Relaxed structures: R-3m PtCoO2(0001) on Fd-3m ZnGa2O4(111)

8 cells of PtCoO2(0001) on 2 of ZnGa2O4(111), with [1-210] along [1-10]; the film is strained by +4.5% and +4.5% in the plane and −1.6% along its normal. The learned potential PET-MAD placed the film on the substrate, for up to three pairs of terminations. DFT then relaxed up to 6 Å on each side of the interface, with the rest of the substrate held and the rest of the film rigid, and the same atoms of each slab alone.

The interface (16 Co, 32 Ga, 96 O, 16 Pt and 16 Zn atoms), relaxed in r2SCAN+rVV10:
176
Lattice="-2.9424 5.0964 0 -8.8272 -5.0964 0 0 0 43.2" pbc="T T F"
Ga -5.886 3.393 6.897
Zn -5.973 -3.449 7.597
Zn -2.861 1.744 7.631
O -2.982 -0.127 7.742
O -4.54 2.577 7.75
O -7.248 2.604 7.759
O -7.443 -2.467 7.916
O -8.798 -0.116 7.918
O -10.18 -2.481 7.96
O -0.044 -0.025 8.05
O -5.845 0.022 8.066
Ga -8.789 -3.37 8.908
Ga -7.383 -0.867 8.89
Ga -10.254 -0.83 8.906
Ga -4.491 -0.826 9.093
Ga -5.906 1.618 9.094
Ga -4.317 4.302 9.122
O -2.935 -1.694 9.94
O -8.808 -1.688 10.047
O -7.503 -4.332 10.186
O -5.855 -1.556 10.222
O -7.217 0.804 10.224
O -4.504 0.796 10.201
O -1.366 0.766 10.225
O -2.961 3.531 10.226
Zn -5.932 -3.425 10.852
Zn -2.898 1.725 10.887
Ga -8.792 -5.076 11.428
Ga -5.921 -0.02 11.454
Zn -8.835 -1.703 11.975
Zn -2.934 -1.694 12.034
O -8.827 -3.553 12.704
O -10.433 -0.772 12.704
O -7.222 -0.772 12.704
O -4.548 -0.772 12.704
O -1.337 -0.772 12.704
O -5.885 1.544 12.704
O -5.885 -3.398 12.814
O -2.942 1.699 12.814
Ga -7.356 -4.247 13.851
Ga -5.885 -1.699 13.851
Ga -7.356 0.849 13.851
Ga -4.414 0.849 13.851
Ga -1.471 0.849 13.851
Ga -2.942 3.398 13.851
O -5.885 0 14.887
O 0 0 14.887
O -7.222 -2.626 14.997
O -4.548 -2.626 14.997
O -8.827 0.155 14.997
O -2.942 0.155 14.997
O -4.279 2.471 14.997
O -1.606 2.471 14.997
Zn -8.827 -1.699 15.652
Zn -2.942 -1.699 15.652
Ga -5.885 -3.398 16.253
Ga -2.942 1.699 16.253
Zn -5.885 0 16.854
Zn 0 0 16.854
O -7.222 -4.169 17.509
O -5.885 -1.854 17.509
O -7.49 0.927 17.509
O -4.279 0.927 17.509
O -1.605 0.927 17.509
O -2.942 3.243 17.509
O -8.827 -1.699 17.619
O -2.942 -1.699 17.619
Ga -7.356 -2.548 18.655
Ga -4.414 -2.548 18.655
Ga -8.827 0 18.655
Ga -2.942 0 18.655
Ga -4.414 2.548 18.655
Ga -1.471 2.548 18.655
O -5.885 -3.398 19.692
O -2.942 1.699 19.692
O -8.827 -3.243 19.802
O -10.164 -0.927 19.802
O -7.49 -0.927 19.802
O -4.279 -0.927 19.802
O -1.605 -0.927 19.802
O -5.885 1.854 19.802
Zn -5.89 -0.003 20.408
Zn -2.94 5.092 20.46
Ga -2.927 -1.674 21.028
Ga -8.835 -1.705 21.055
Zn -8.852 1.657 21.611
Zn -2.935 1.702 21.636
O -10.145 -2.498 22.34
O -7.48 -2.494 22.342
O -4.315 -2.459 22.287
O -8.839 -0.182 22.335
O -2.929 -0.158 22.328
O -4.56 2.643 22.286
O -5.944 -0.022 22.375
O -2.918 5.048 22.438
Ga -5.937 1.704 23.34
Ga -4.429 -0.835 23.407
Ga -8.785 -3.445 23.466
Ga -10.304 -0.906 23.519
Ga -7.369 -0.85 23.477
Ga -4.391 4.212 23.509
O -4.581 0.836 24.347
O -8.791 -1.735 24.544
O -2.976 -1.705 24.512
O -7.264 0.774 24.535
O -1.256 0.763 24.535
Zn -5.904 -3.341 24.643
O -5.869 -1.495 24.552
O -10.379 0.716 24.572
O -2.941 3.482 24.584
Zn -2.913 1.603 24.862
Ga -5.274 0.768 26.098
Pt -8.769 -1.716 26.636
Pt -0.988 0.863 26.594
Pt -5.915 3.298 26.636
Pt -5.853 -1.637 26.672
Pt -10.206 0.737 26.683
Pt -7.495 0.774 26.706
Pt -2.925 3.5 26.701
Pt -3.325 0.886 27.215
O -8.776 -1.727 28.643
O -1.287 0.855 28.637
O -5.851 -1.721 28.669
O -10.224 0.807 28.672
O -7.371 0.808 28.691
O -5.872 3.322 28.67
O -2.901 3.392 28.691
O -4.449 0.81 28.85
Co -10.226 -2.575 29.595
Co -7.318 -2.584 29.592
Co -5.89 -0.05 29.646
Co -11.702 -0.028 29.618
Co -8.8 -0.044 29.615
Co -7.34 2.506 29.608
Co -4.397 2.514 29.65
Co -2.925 -0.057 29.666
O -8.769 -3.422 30.527
O -10.253 -0.897 30.534
O -7.347 -0.908 30.533
O -8.806 1.663 30.533
O -2.881 1.662 30.537
O -4.369 4.227 30.524
O -4.39 -0.906 30.552
O -5.887 1.666 30.551
Pt -8.794 -3.436 32.536
Pt -10.265 -0.888 32.536
Pt -7.323 -0.888 32.536
Pt -4.38 -0.888 32.536
Pt -8.794 1.66 32.536
Pt -5.852 1.66 32.536
Pt -2.909 1.66 32.536
Pt -4.38 4.209 32.536
O -8.796 -3.437 34.51
O -10.267 -0.889 34.51
O -7.325 -0.889 34.51
O -4.382 -0.888 34.51
O -8.796 1.66 34.51
O -5.854 1.66 34.51
O -2.911 1.66 34.51
O -4.382 4.208 34.51
Co -8.796 -1.737 35.458
Co -5.853 -1.737 35.458
Co -10.267 0.811 35.458
Co -7.324 0.811 35.458
Co -4.382 0.811 35.458
Co -1.44 0.811 35.458
Co -5.853 3.359 35.458
Co -2.911 3.359 35.458
O -10.267 -2.586 36.281
O -7.324 -2.586 36.281
O -11.738 -0.038 36.281
O -8.795 -0.038 36.281
O -5.853 -0.038 36.281
O -2.911 -0.038 36.281
O -7.324 2.51 36.281
O -4.382 2.51 36.281

The strained slab of R-3m PtCoO2(0001) alone (16 Co, 32 O and 16 Pt atoms), relaxed in r2SCAN+rVV10:
64
Lattice="-2.9424 5.0964 0 -8.8272 -5.0964 0 0 0 23.04" pbc="T T F"
Pt -8.729 -1.69 6.736
Pt -10.287 0.776 6.727
Pt -6.119 -1.816 6.781
Pt -3.458 -1.802 6.801
Pt -7.557 0.78 6.782
Pt -3.783 0.942 6.8
Pt -1.121 0.87 6.782
Pt -2.649 3.443 6.778
O -4.34 0.823 8.724
O -5.875 3.357 8.731
O -8.786 -1.726 8.788
O -5.869 -1.723 8.774
O -10.25 0.82 8.787
O -7.319 0.812 8.765
O -1.404 0.818 8.773
O -2.884 3.363 8.761
Co -10.246 -2.581 9.691
Co -7.318 -2.578 9.701
Co -11.72 -0.035 9.694
Co -8.787 -0.031 9.698
Co -5.843 -0.031 9.661
Co -2.901 -0.037 9.67
Co -7.318 2.517 9.684
Co -4.368 2.508 9.653
O -8.784 -3.435 10.611
O -10.256 -0.885 10.609
O -7.31 -0.875 10.609
O -4.373 -0.878 10.594
O -8.784 1.669 10.607
O -5.836 1.666 10.589
O -2.899 1.661 10.598
O -4.379 4.201 10.59
Pt -8.785 -3.432 12.599
Pt -10.256 -0.884 12.599
Pt -7.314 -0.884 12.599
Pt -4.372 -0.884 12.599
Pt -8.785 1.664 12.599
Pt -5.843 1.664 12.599
Pt -2.9 1.664 12.599
Pt -4.372 4.212 12.599
O -8.787 -3.433 14.572
O -10.258 -0.885 14.572
O -7.316 -0.885 14.572
O -4.373 -0.885 14.572
O -8.787 1.663 14.572
O -5.845 1.663 14.572
O -2.902 1.663 14.572
O -4.373 4.212 14.572
Co -8.787 -1.734 15.52
Co -5.844 -1.734 15.52
Co -10.258 0.815 15.52
Co -7.315 0.815 15.52
Co -4.373 0.815 15.52
Co -1.431 0.815 15.52
Co -5.844 3.363 15.52
Co -2.902 3.363 15.52
O -10.258 -2.583 16.344
O -7.315 -2.583 16.344
O -11.729 -0.034 16.344
O -8.786 -0.034 16.344
O -5.844 -0.034 16.344
O -2.902 -0.034 16.344
O -7.315 2.514 16.344
O -4.373 2.514 16.344
